Relaxed structures from a DFT study of these cases, among others:
- tricarbonyl(1,3-cyclohexadiene)ruthenium adsorbed on a full inhibitor layer of butanal (bound by butanal → C4H7O* + ½ H2; 3.8 per nm²) on bare Ru(0001)
- the reaction Ru(chd)(CO)3 → Ru(chd)(CO)2* + CO* (Ru(chd)(CO)3 = tricarbonyl(1,3-cyclohexadiene)ruthenium) at a full inhibitor layer of butanal (bound by butanal → C4H7O* + ½ H2; 3.8 per nm²) on bare Ru(0001)
- the reaction Ru(chd)(CO)3 → C9H7O3Ru* + H* (by C-H scission; Ru(chd)(CO)3 = tricarbonyl(1,3-cyclohexadiene)ruthenium) at a full inhibitor layer of butanal (bound by butanal → C4H7O* + ½ H2; 3.8 per nm²) on bare Ru(0001)
- the reaction [C4H7O]* + Ru(chd)(CO)3 → [C4H7O]Ru(chd)(CO)2* + CO (Ru(chd)(CO)3 = tricarbonyl(1,3-cyclohexadiene)ruthenium) at a full inhibitor layer of butanal (bound by butanal → C4H7O* + ½ H2; 3.8 per nm²) on bare Ru(0001)
- tricarbonyl(1,3-cyclohexadiene)ruthenium adsorbed on a full inhibitor layer of butanal (bound by butanal → C4H7O* + ½ H2; 3.8 per nm²), less one molecule per cell, on bare Ru(0001)
- the reaction Ru(chd)(CO)3 → C9H7O3Ru* + H* (by C-H scission; Ru(chd)(CO)3 = tricarbonyl(1,3-cyclohexadiene)ruthenium) at a full inhibitor layer of butanal (bound by butanal → C4H7O* + ½ H2; 3.8 per nm²), less one molecule per cell, on bare Ru(0001)
- the reaction Ru(chd)(CO)3 → Ru(chd)(CO)2* + CO* (Ru(chd)(CO)3 = tricarbonyl(1,3-cyclohexadiene)ruthenium) at a full inhibitor layer of butanal (bound by butanal → C4H7O* + ½ H2; 3.8 per nm²), less one molecule per cell, on bare Ru(0001)
- the reaction Ru(chd)(CO)3 → Ru(chd)(CO)3* (between the inhibitors; Ru(chd)(CO)3 = tricarbonyl(1,3-cyclohexadiene)ruthenium) at a full inhibitor layer of butanal (bound by butanal → C4H7O* + ½ H2; 3.8 per nm²), less one molecule per cell, on bare Ru(0001)

They can include metastable forms and reference structures, such as a clean host or a free molecule. Learned potentials proposed many of the starting structures, and made any amorphous part.

A slab (C33H50O9Ru101), relaxed in r2SCAN+rVV10 with the first 50 atoms held:
193
Lattice="13.485 0 0 -6.7425 11.6784 0 0 0 30" pbc="T T F"
Ru 0 1.557 6
Ru 2.697 1.557 6
Ru 5.394 1.557 6
Ru 8.091 1.557 6
Ru 10.788 1.557 6
Ru -1.349 3.893 6
Ru 1.348 3.893 6
Ru 4.045 3.893 6
Ru 6.742 3.893 6
Ru 9.439 3.893 6
Ru -2.697 6.229 6
Ru 0 6.229 6
Ru 2.697 6.229 6
Ru 5.394 6.229 6
Ru 8.091 6.229 6
Ru -4.046 8.564 6
Ru -1.349 8.564 6
Ru 1.348 8.564 6
Ru 4.045 8.564 6
Ru 6.742 8.564 6
Ru -5.394 10.9 6
Ru -2.697 10.9 6
Ru 0 10.9 6
Ru 2.697 10.9 6
Ru 5.394 10.9 6
Ru 1.348 0.779 8.126
Ru 4.045 0.779 8.126
Ru 6.742 0.779 8.126
Ru 9.439 0.779 8.126
Ru 12.136 0.779 8.126
Ru 0 3.114 8.126
Ru 2.697 3.114 8.126
Ru 5.394 3.114 8.126
Ru 8.091 3.114 8.126
Ru 10.788 3.114 8.126
Ru -1.349 5.45 8.126
Ru 1.348 5.45 8.126
Ru 4.045 5.45 8.126
Ru 6.742 5.45 8.126
Ru 9.439 5.45 8.126
Ru -2.697 7.786 8.126
Ru 0 7.786 8.126
Ru 2.697 7.786 8.126
Ru 5.394 7.786 8.126
Ru 8.091 7.786 8.126
Ru -4.046 10.121 8.126
Ru -1.349 10.121 8.126
Ru 1.348 10.121 8.126
Ru 4.045 10.121 8.126
Ru 6.742 10.121 8.126
Ru 2.686 1.557 10.233
Ru 5.396 1.55 10.25
Ru 8.083 1.56 10.241
Ru 10.801 1.554 10.222
Ru 9.438 3.879 10.246
Ru 5.395 6.214 10.244
Ru 8.07 6.236 10.237
Ru -1.349 8.558 10.236
Ru 4.042 8.563 10.245
Ru -2.69 10.882 10.232
Ru -0.014 10.907 10.246
Ru 2.691 10.89 10.228
Ru 5.388 10.899 10.242
Ru -0.004 1.562 10.268
Ru -1.346 3.882 10.272
Ru 1.347 3.89 10.261
Ru 4.042 3.884 10.253
Ru 6.73 3.891 10.3
Ru -2.701 6.236 10.262
Ru 0.004 6.216 10.258
Ru 2.683 6.232 10.265
Ru -4.054 8.556 10.275
Ru 1.343 8.554 10.257
Ru 6.746 8.55 10.25
Ru -5.409 10.896 10.262
Ru 4.002 0.73 12.323
Ru 9.397 0.735 12.331
Ru 1.352 0.77 12.298
Ru 6.77 0.785 12.297
Ru 12.148 0.786 12.273
Ru 2.761 3.112 12.298
Ru 5.329 3.1 12.329
Ru 8.144 3.107 12.293
Ru 10.726 3.112 12.317
Ru -1.375 5.439 12.273
Ru 1.32 5.432 12.34
Ru 4.039 5.446 12.275
Ru 9.431 5.453 12.278
Ru 0.015 7.767 12.307
Ru 2.706 7.799 12.312
Ru 8.098 7.768 12.341
Ru -4.069 10.111 12.283
Ru -1.316 10.117 12.303
Ru 1.355 10.119 12.263
Ru 6.669 10.137 12.32
Ru 4.098 10.16 12.272
Ru -0.033 3.092 12.4
Ru 6.715 5.414 12.394
Ru -2.668 7.759 12.37
Ru 5.311 7.759 12.377
O 9.441 2.857 14.123
H 3.176 8.533 14.115
O 5.253 10 14.084
C 2.831 0.568 14.214
H 1.85 1.123 14.233
O 3.895 2.778 14.151
C 7.981 6.103 14.21
H -0.254 7.989 14.203
C -1.29 8.529 14.178
H -4.085 10.016 14.247
C 8.383 0.634 14.274
H 7.383 1.139 14.319
H 8.954 5.508 14.254
C 4.082 7.866 14.278
O -1.243 9.827 14.334
C 3.967 1.438 14.369
C 9.506 1.523 14.351
O 1.037 5.176 14.362
O 8.086 7.412 14.35
C 5.259 8.674 14.379
C 0.816 3.875 14.467
H 1.256 10.173 14.492
C -0.457 3.263 14.585
C 6.797 5.391 14.581
H -1.157 5.935 14.61
C -2.374 7.684 14.567
H -1.307 3.933 14.683
H 12.411 1.182 14.784
H 1.684 3.271 14.753
H 10.361 1.188 14.937
H 7.383 3.334 14.881
H 3.49 5.839 14.866
H 6.043 6.084 14.935
C -3.97 10.914 14.928
H 4.794 1.108 15.001
H -3.217 8.187 15.032
H 6.084 8.351 15.015
C 1.705 11.02 15.057
H -2.814 5.653 15.154
C -1.989 6.367 15.19
H 2.757 10.755 15.211
C 3.759 6.803 15.319
C -0.614 1.987 15.383
C 6.836 4.121 15.398
H -3.009 10.715 15.403
H -6.09 10.895 15.38
H 5.809 3.763 15.519
H 1.705 7.435 15.543
H 0.372 1.601 15.66
C -5.133 10.798 15.901
H 4.624 6.63 15.966
H 3.341 3.617 16.187
C 2.59 7.296 16.17
H -0.098 11.341 16.21
H 11.074 2.675 16.392
H -5.118 9.826 16.399
C 0.956 11.122 16.381
C 12.034 2.216 16.642
H 8.548 4.628 16.628
C -1.506 6.521 16.633
H 2.838 8.25 16.645
H -0.633 7.176 16.683
H -5.072 11.578 16.663
C 7.496 4.361 16.758
H 2.334 6.575 16.946
H 1.012 10.185 16.939
H 8.126 0.239 16.998
H 0.943 3.914 16.993
H -1.226 5.551 17.052
H 11.847 1.279 17.168
C 3.115 3.953 17.194
H -0.94 2.887 17.338
H 7.012 5.178 17.302
H -2.291 6.951 17.261
H 7.455 3.464 17.382
C 1.783 4.117 17.644
O 4.48 0.266 17.67
H 5.126 3.862 17.93
C 3.799 1.094 18.082
C 4.114 4.14 18.203
H 4.33 6.219 18.651
Ru 2.726 2.503 18.796
C 1.191 1.374 18.984
C 1.641 4.434 19.034
O 0.274 0.701 19.132
C 3.996 5.306 19.161
H 0.63 4.404 19.431
H 2.173 6.469 19.424
C 2.553 5.468 19.662
H 4.682 5.158 19.998
C 3.334 2.453 20.604
H 2.508 5.376 20.748
O 3.712 2.512 21.683

A slab (C33H50O9Ru101), relaxed in r2SCAN+rVV10 with the first 50 atoms held:
193
Lattice="13.485 0 0 -6.7425 11.6784 0 0 0 30" pbc="T T F"
Ru 0 1.557 6
Ru 2.697 1.557 6
Ru 5.394 1.557 6
Ru 8.091 1.557 6
Ru 10.788 1.557 6
Ru -1.349 3.893 6
Ru 1.348 3.893 6
Ru 4.045 3.893 6
Ru 6.742 3.893 6
Ru 9.439 3.893 6
Ru -2.697 6.229 6
Ru 0 6.229 6
Ru 2.697 6.229 6
Ru 5.394 6.229 6
Ru 8.091 6.229 6
Ru -4.046 8.564 6
Ru -1.349 8.564 6
Ru 1.348 8.564 6
Ru 4.045 8.564 6
Ru 6.742 8.564 6
Ru -5.394 10.9 6
Ru -2.697 10.9 6
Ru 0 10.9 6
Ru 2.697 10.9 6
Ru 5.394 10.9 6
Ru 1.348 0.779 8.126
Ru 4.045 0.779 8.126
Ru 6.742 0.779 8.126
Ru 9.439 0.779 8.126
Ru 12.136 0.779 8.126
Ru 0 3.114 8.126
Ru 2.697 3.114 8.126
Ru 5.394 3.114 8.126
Ru 8.091 3.114 8.126
Ru 10.788 3.114 8.126
Ru -1.349 5.45 8.126
Ru 1.348 5.45 8.126
Ru 4.045 5.45 8.126
Ru 6.742 5.45 8.126
Ru 9.439 5.45 8.126
Ru -2.697 7.786 8.126
Ru 0 7.786 8.126
Ru 2.697 7.786 8.126
Ru 5.394 7.786 8.126
Ru 8.091 7.786 8.126
Ru -4.046 10.121 8.126
Ru -1.349 10.121 8.126
Ru 1.348 10.121 8.126
Ru 4.045 10.121 8.126
Ru 6.742 10.121 8.126
Ru 2.686 1.558 10.233
Ru 5.396 1.55 10.249
Ru 8.084 1.56 10.241
Ru 10.8 1.554 10.221
Ru 9.438 3.879 10.246
Ru 5.395 6.214 10.244
Ru 8.07 6.236 10.237
Ru -1.349 8.557 10.237
Ru 4.042 8.563 10.244
Ru -2.69 10.883 10.232
Ru -0.014 10.907 10.246
Ru 2.691 10.89 10.228
Ru 5.388 10.899 10.242
Ru -0.004 1.562 10.267
Ru -1.346 3.882 10.271
Ru 1.347 3.89 10.261
Ru 4.043 3.884 10.253
Ru 6.73 3.891 10.3
Ru -2.7 6.237 10.262
Ru 0.004 6.216 10.257
Ru 2.683 6.232 10.264
Ru -4.054 8.556 10.275
Ru 1.343 8.554 10.256
Ru 6.746 8.55 10.25
Ru -5.409 10.896 10.262
Ru 4.002 0.731 12.323
Ru 9.396 0.734 12.333
Ru 1.351 0.771 12.298
Ru 6.769 0.785 12.297
Ru 12.148 0.787 12.272
Ru 2.761 3.112 12.298
Ru 5.329 3.1 12.33
Ru 8.144 3.108 12.293
Ru 10.726 3.113 12.317
Ru -1.375 5.439 12.273
Ru 1.32 5.433 12.338
Ru 4.039 5.446 12.276
Ru 9.432 5.453 12.279
Ru 0.015 7.767 12.308
Ru 2.706 7.8 12.312
Ru 8.098 7.769 12.341
Ru -4.069 10.112 12.283
Ru -1.317 10.117 12.302
Ru 1.354 10.119 12.262
Ru 6.669 10.138 12.321
Ru 4.097 10.161 12.272
Ru -0.033 3.092 12.401
Ru 6.715 5.415 12.394
Ru -2.667 7.759 12.371
Ru 5.311 7.759 12.377
O 9.444 2.856 14.123
H 3.176 8.537 14.111
O 5.253 10.002 14.084
C 2.829 0.567 14.213
H 1.849 1.124 14.232
O 3.896 2.776 14.151
C 7.982 6.108 14.21
H -0.256 7.992 14.205
C -1.292 8.533 14.179
H -4.082 10.014 14.244
C 8.382 0.637 14.277
H 7.384 1.145 14.32
H 8.956 5.514 14.255
C 4.081 7.867 14.276
O -1.246 9.831 14.332
C 3.966 1.436 14.368
C 9.507 1.522 14.352
O 1.033 5.18 14.359
O 8.086 7.417 14.35
C 5.259 8.676 14.378
C 0.813 3.878 14.463
H 1.251 10.176 14.497
C -0.46 3.267 14.583
C 6.799 5.394 14.581
H -1.146 5.949 14.649
C -2.376 7.688 14.57
H -1.309 3.939 14.68
H 12.41 1.186 14.794
H 1.681 3.275 14.751
H 10.362 1.185 14.937
H 7.408 3.347 14.893
H 3.484 5.843 14.866
H 6.043 6.085 14.934
C -3.975 10.913 14.925
H 4.793 1.105 15
H -3.221 8.195 15.029
H 6.083 8.353 15.016
C 1.698 11.024 15.063
H -2.81 5.658 15.166
C -1.991 6.38 15.209
H 2.748 10.757 15.223
C 3.755 6.807 15.318
C -0.617 1.995 15.388
C 6.843 4.126 15.401
H -3.017 10.716 15.409
H -6.098 10.894 15.361
H 5.819 3.754 15.51
H 1.701 7.441 15.538
H 0.369 1.612 15.67
C -5.146 10.793 15.889
H 4.619 6.633 15.966
H 3.338 3.629 16.18
C 2.585 7.304 16.166
H -0.113 11.344 16.204
H 11.068 2.685 16.388
H -5.135 9.819 16.382
C 0.941 11.128 16.383
C 12.029 2.233 16.644
H 2.833 8.26 16.636
H 8.532 4.662 16.65
C -1.539 6.555 16.66
H -0.674 7.221 16.72
H -5.09 11.57 16.655
C 7.482 4.381 16.769
H 2.328 6.587 16.945
H 0.995 10.192 16.943
H 8.105 0.247 17
H 0.94 3.933 16.985
H -1.256 5.594 17.097
H 11.845 1.299 17.179
C 3.112 3.966 17.186
H -0.949 2.913 17.334
H 6.98 5.192 17.302
H -2.339 6.984 17.268
H 7.446 3.486 17.396
C 1.781 4.132 17.637
O 4.473 0.278 17.671
H 5.123 3.87 17.925
C 3.794 1.107 18.083
C 4.111 4.152 18.196
H 4.327 6.234 18.63
Ru 2.723 2.519 18.794
C 1.191 1.388 18.981
C 1.641 4.452 19.026
O 0.273 0.717 19.128
C 3.995 5.324 19.147
H 0.631 4.422 19.426
H 2.173 6.489 19.407
C 2.553 5.488 19.649
H 4.682 5.181 19.984
C 3.333 2.466 20.601
H 2.509 5.401 20.736
O 3.711 2.512 21.681

A slab (C24H42O6Ru100), relaxed in r2SCAN+rVV10 with the first 50 atoms held:
172
Lattice="13.485 0 0 -6.7425 11.6784 0 0 0 25" pbc="T T F"
Ru 0 1.557 6
Ru 2.697 1.557 6
Ru 5.394 1.557 6
Ru 8.091 1.557 6
Ru 10.788 1.557 6
Ru -1.349 3.893 6
Ru 1.348 3.893 6
Ru 4.045 3.893 6
Ru 6.742 3.893 6
Ru 9.439 3.893 6
Ru -2.697 6.229 6
Ru 0 6.229 6
Ru 2.697 6.229 6
Ru 5.394 6.229 6
Ru 8.091 6.229 6
Ru -4.046 8.564 6
Ru -1.349 8.564 6
Ru 1.348 8.564 6
Ru 4.045 8.564 6
Ru 6.742 8.564 6
Ru -5.394 10.9 6
Ru -2.697 10.9 6
Ru 0 10.9 6
Ru 2.697 10.9 6
Ru 5.394 10.9 6
Ru 1.348 0.779 8.126
Ru 4.045 0.779 8.126
Ru 6.742 0.779 8.126
Ru 9.439 0.779 8.126
Ru 12.136 0.779 8.126
Ru 0 3.114 8.126
Ru 2.697 3.114 8.126
Ru 5.394 3.114 8.126
Ru 8.091 3.114 8.126
Ru 10.788 3.114 8.126
Ru -1.349 5.45 8.126
Ru 1.348 5.45 8.126
Ru 4.045 5.45 8.126
Ru 6.742 5.45 8.126
Ru 9.439 5.45 8.126
Ru -2.697 7.786 8.126
Ru 0 7.786 8.126
Ru 2.697 7.786 8.126
Ru 5.394 7.786 8.126
Ru 8.091 7.786 8.126
Ru -4.046 10.121 8.126
Ru -1.349 10.121 8.126
Ru 1.348 10.121 8.126
Ru 4.045 10.121 8.126
Ru 6.742 10.121 8.126
Ru 0.006 1.548 10.248
Ru 8.087 1.556 10.244
Ru 10.799 1.556 10.217
Ru 1.352 3.889 10.245
Ru 9.435 3.882 10.243
Ru -0.005 6.222 10.239
Ru 8.069 6.237 10.235
Ru -1.359 8.568 10.233
Ru 1.343 8.555 10.248
Ru 4.037 8.562 10.245
Ru -0.013 10.909 10.239
Ru 2.692 10.891 10.238
Ru 5.383 10.893 10.244
Ru 2.692 1.548 10.251
Ru 5.389 1.554 10.265
Ru -1.353 3.884 10.258
Ru 4.047 3.883 10.253
Ru 6.739 3.896 10.285
Ru -2.7 6.238 10.27
Ru 2.69 6.225 10.263
Ru 5.395 6.213 10.251
Ru -4.048 8.567 10.27
Ru 6.742 8.551 10.252
Ru -5.396 10.889 10.275
Ru -2.707 10.905 10.253
Ru 1.328 0.748 12.287
Ru 6.766 0.776 12.288
Ru 12.156 0.776 12.264
Ru 2.69 3.112 12.296
Ru 5.404 3.085 12.308
Ru 8.138 3.096 12.299
Ru 10.723 3.113 12.297
Ru -1.315 5.433 12.293
Ru 4.037 5.431 12.285
Ru 1.275 5.464 12.307
Ru 9.429 5.457 12.281
Ru 0.006 7.773 12.282
Ru 2.698 7.79 12.316
Ru 8.106 7.791 12.337
Ru -4.081 10.131 12.295
Ru -1.321 10.132 12.291
Ru 1.355 10.115 12.257
Ru 4.095 10.145 12.284
Ru 6.694 10.144 12.329
Ru 9.396 0.731 12.351
Ru 4.027 0.761 12.416
Ru -0.053 3.074 12.38
Ru 6.721 5.407 12.398
Ru -2.678 7.781 12.39
Ru 5.306 7.752 12.363
O 9.468 2.911 14.11
O -0.046 5.358 14.083
O 5.198 9.941 14.106
C 3.959 2.289 14.236
H 9.008 5.495 14.214
C 8.016 6.074 14.167
C -1.296 8.42 14.174
H 3.137 8.423 14.17
H 4.981 2.752 14.344
O 2.94 3.12 14.312
O 8.091 7.385 14.323
H -0.363 7.761 14.252
C 4.07 7.78 14.265
O -1.085 9.722 14.264
C 8.576 0.65 14.401
C 9.641 1.592 14.363
C 0.243 4.08 14.411
C 5.229 8.617 14.387
H 7.57 1.1 14.454
C -0.709 3.054 14.533
C 3.852 0.915 14.618
H -1.752 3.368 14.601
C 6.854 5.361 14.596
C -2.522 7.837 14.612
H 3.87 5.624 14.675
H 1.231 3.933 14.837
H 1.364 10.266 14.819
H 2.823 0.652 14.876
H 10.57 1.334 14.874
H 7.277 3.254 14.914
H -3.233 8.603 14.928
H 12.676 0.93 14.954
H -2.19 5.722 14.986
H 6.126 6.074 14.96
H 6.063 8.299 15.014
H 3.04 10.727 15.125
C 3.836 6.598 15.199
H 1.675 6.707 15.173
C 2.005 11.069 15.219
H 5.862 0.637 15.298
H 0.743 1.671 15.262
C -0.336 1.839 15.352
C 6.893 4.117 15.457
C -2.536 6.616 15.507
C 4.846 0.413 15.634
H 5.86 3.883 15.735
H -1.949 11.009 15.717
H -3.568 6.438 15.809
C 2.489 6.716 15.902
H 4.63 6.562 15.951
H 8.777 4.43 16.481
H -0.629 6.932 16.502
H 2.43 7.647 16.472
H 2.335 5.881 16.589
C 7.719 4.315 16.728
C 1.657 11.29 16.691
C -0.722 2.018 16.82
C -1.685 6.827 16.761
H 0.616 11.594 16.808
H 4.69 2.155 16.939
H 11.689 2.199 16.922
C 4.587 1.068 16.992
H 9.031 0.394 17.12
H 3.573 0.853 17.339
H -0.201 2.875 17.253
H 7.398 5.204 17.277
H -1.993 7.725 17.302
H 1.807 10.376 17.268
H -0.472 1.13 17.405
H 7.62 3.451 17.39
H -1.781 5.974 17.438
H 5.284 0.699 17.748

A slab (C33H50O9Ru101), relaxed in r2SCAN+rVV10 with the first 50 atoms held:
193
Lattice="13.485 0 0 -6.7425 11.6784 0 0 0 30" pbc="T T F"
Ru 0 1.557 6
Ru 2.697 1.557 6
Ru 5.394 1.557 6
Ru 8.091 1.557 6
Ru 10.788 1.557 6
Ru -1.349 3.893 6
Ru 1.348 3.893 6
Ru 4.045 3.893 6
Ru 6.742 3.893 6
Ru 9.439 3.893 6
Ru -2.697 6.229 6
Ru 0 6.229 6
Ru 2.697 6.229 6
Ru 5.394 6.229 6
Ru 8.091 6.229 6
Ru -4.046 8.564 6
Ru -1.349 8.564 6
Ru 1.348 8.564 6
Ru 4.045 8.564 6
Ru 6.742 8.564 6
Ru -5.394 10.9 6
Ru -2.697 10.9 6
Ru 0 10.9 6
Ru 2.697 10.9 6
Ru 5.394 10.9 6
Ru 1.348 0.779 8.126
Ru 4.045 0.779 8.126
Ru 6.742 0.779 8.126
Ru 9.439 0.779 8.126
Ru 12.136 0.779 8.126
Ru 0 3.114 8.126
Ru 2.697 3.114 8.126
Ru 5.394 3.114 8.126
Ru 8.091 3.114 8.126
Ru 10.788 3.114 8.126
Ru -1.349 5.45 8.126
Ru 1.348 5.45 8.126
Ru 4.045 5.45 8.126
Ru 6.742 5.45 8.126
Ru 9.439 5.45 8.126
Ru -2.697 7.786 8.126
Ru 0 7.786 8.126
Ru 2.697 7.786 8.126
Ru 5.394 7.786 8.126
Ru 8.091 7.786 8.126
Ru -4.046 10.121 8.126
Ru -1.349 10.121 8.126
Ru 1.348 10.121 8.126
Ru 4.045 10.121 8.126
Ru 6.742 10.121 8.126
Ru 5.388 1.548 10.242
Ru 10.784 1.564 10.23
Ru 1.346 3.892 10.236
Ru 4.043 3.882 10.246
Ru -2.693 6.238 10.247
Ru 0.006 6.217 10.247
Ru 2.687 6.234 10.246
Ru 5.401 6.21 10.235
Ru 8.075 6.23 10.237
Ru -1.355 8.567 10.229
Ru 1.346 8.566 10.247
Ru 4.046 8.565 10.234
Ru -2.699 10.9 10.24
Ru 5.388 10.889 10.214
Ru 2.699 1.534 10.267
Ru 8.086 1.55 10.26
Ru -0.005 1.551 10.267
Ru -1.356 3.881 10.259
Ru 6.73 3.899 10.257
Ru 9.449 3.873 10.257
Ru -4.048 8.566 10.263
Ru 6.755 8.557 10.253
Ru -5.395 10.884 10.28
Ru -0.007 10.905 10.251
Ru 2.686 10.903 10.253
Ru 4.105 10.122 12.25
Ru 1.326 0.767 12.303
Ru 6.734 0.762 12.289
Ru 12.133 0.775 12.268
Ru 2.673 3.102 12.276
Ru 5.365 3.109 12.293
Ru 8.079 3.092 12.28
Ru 10.781 3.074 12.349
Ru -1.367 5.425 12.273
Ru 1.344 5.444 12.305
Ru 4.044 5.435 12.269
Ru 9.46 5.444 12.268
Ru 5.324 7.737 12.335
Ru 8.114 7.741 12.34
Ru 0.029 7.763 12.289
Ru 2.71 7.803 12.294
Ru -1.325 10.103 12.302
Ru 1.349 10.135 12.281
Ru 4.003 0.743 12.428
Ru 9.405 0.734 12.366
Ru 0.008 3.079 12.359
Ru 6.762 5.382 12.378
Ru -2.65 7.746 12.368
Ru -4.096 10.119 12.36
Ru 6.687 10.115 12.477
C -5.343 9.999 13.913
H 9.23 5.586 14.107
C 8.147 6.042 14.144
H -0.143 7.826 14.131
H 3.141 8.328 14.142
C -1.196 8.384 14.111
O 5.18 9.915 14.088
C 1.233 3.86 14.24
C 4.11 7.725 14.206
C 10.435 1.3 14.326
C 5.082 1.651 14.291
O 10.615 2.617 14.348
O 5.136 2.974 14.279
H 2.269 3.396 14.289
H 8.567 3.421 14.346
O 1.207 5.166 14.331
C 5.242 8.583 14.35
O -1.127 9.675 14.309
H -1.152 5.675 14.385
O 8.091 7.32 14.355
H 11.337 0.666 14.474
H 6.044 1.107 14.476
C 7.192 5.072 14.547
H 3.637 5.612 14.545
C -2.261 7.535 14.544
C 9.176 0.67 14.553
C 3.875 0.999 14.65
C 0.145 2.997 14.556
H 1.586 10.355 14.611
H 1.236 1.13 14.663
H 8.382 1.357 14.832
H 3.107 1.747 14.825
H -0.741 3.494 14.944
C 7.762 3.77 15.033
H 6.08 8.273 14.973
H 6.984 3.018 15.076
H 6.351 5.447 15.118
C -1.858 6.183 15.086
C 3.951 6.519 15.102
H -3.078 8.04 15.058
O -5.404 9.881 15.103
H -0.416 1.023 15.209
C 0.455 1.678 15.221
H -2.712 5.514 15.184
H 3.258 10.472 15.175
C 2.296 10.987 15.19
H -2.243 10.787 15.465
H 4.903 6.284 15.569
H 1.955 7.053 15.732
C -2.85 11.644 15.745
H -3.864 11.284 15.911
C 2.917 6.807 16.184
H -0.21 6.871 16.325
C 8.414 3.903 16.411
H 9.226 4.633 16.405
C -1.12 6.276 16.422
C 1.761 11.08 16.617
H 0.774 11.55 16.632
C 0.915 1.881 16.665
H 1.781 2.545 16.71
H 8.825 2.947 16.742
H -0.835 5.284 16.779
H 2.775 5.941 16.833
H 3.249 7.647 16.798
H 5.436 1.017 16.87
H -4.017 7.14 16.937
C 4.441 0.596 17.032
H -3.172 9.467 17.033
H 1.18 0.929 17.129
H 7.668 4.235 17.139
H 1.666 10.088 17.061
H -1.755 6.747 17.176
H 2.436 11.67 17.239
H 0.113 2.333 17.254
Ru 7.448 9.239 17.32
C 6.099 10.541 17.308
O 5.228 11.301 17.314
H 3.801 1.406 17.391
C 6.309 7.778 17.429
C -4.361 7.775 17.748
O 5.715 6.841 17.769
C -3.871 9.105 17.78
H -2.214 11.532 17.829
C -4.509 10.002 18.669
H -4.237 11.047 18.735
H 8.161 6.204 18.843
C 8.784 7.077 19.049
C 7.871 9.396 19.385
H -3.775 6.696 19.496
C 8.073 8.035 20.02
H 7.245 10.072 19.961
H 7.1 7.631 20.311
H 8.649 8.153 20.946
